Relaxed crystal structures

PrSn3 (Pm-3m), relaxed in r2SCAN+rVV10:
{"group": "Pm-3m", "cell": {"a": 4.753}, "sites": [["Pr", "1a", 0, 0, 0], ["Sn", "3c", 0, 0.5, 0.5]]}

PrSn3 (Pm-3m), relaxed in LDA:
{"group": "Pm-3m", "cell": {"a": 4.678}, "sites": [["Pr", "1a", 0, 0, 0], ["Sn", "3c", 0, 0.5, 0.5]]}

Dy3Cu6Sn5 (Immm), relaxed in r2SCAN+rVV10:
{"group": "Immm", "cell": {"a": 4.253, "b": 9.811, "c": 12.666}, "sites": [["Dy", "2a", 0, 0, 0], ["Dy", "4i", 0, 0, 0.3124], ["Cu", "4h", 0, 0.1932, 0.5], ["Cu", "8l", 0, 0.2868, 0.1269], ["Sn", "2d", 0.5, 0, 0.5], ["Sn", "8l", 0, 0.3525, 0.3358]]}

Dy3Ag6Sn5 (Immm), relaxed in r2SCAN+rVV10:
{"group": "Immm", "cell": {"a": 4.453, "b": 10.413, "c": 13.216}, "sites": [["Dy", "2a", 0, 0, 0], ["Dy", "4i", 0, 0, 0.3056], ["Ag", "4h", 0, 0.1855, 0.5], ["Ag", "8l", 0, 0.2874, 0.1383], ["Sn", "2d", 0.5, 0, 0.5], ["Sn", "8l", 0, 0.3645, 0.3422]]}

ErAgSn (P63mc), relaxed in r2SCAN+rVV10:
{"group": "P6_3mc", "cell": {"a": 4.652, "c": 7.304}, "sites": [["Er", "2a", 0, 0, 0], ["Ag", "2b", "1/3", "2/3", 0.1818], ["Sn", "2b", "1/3", "2/3", 0.7793]]}
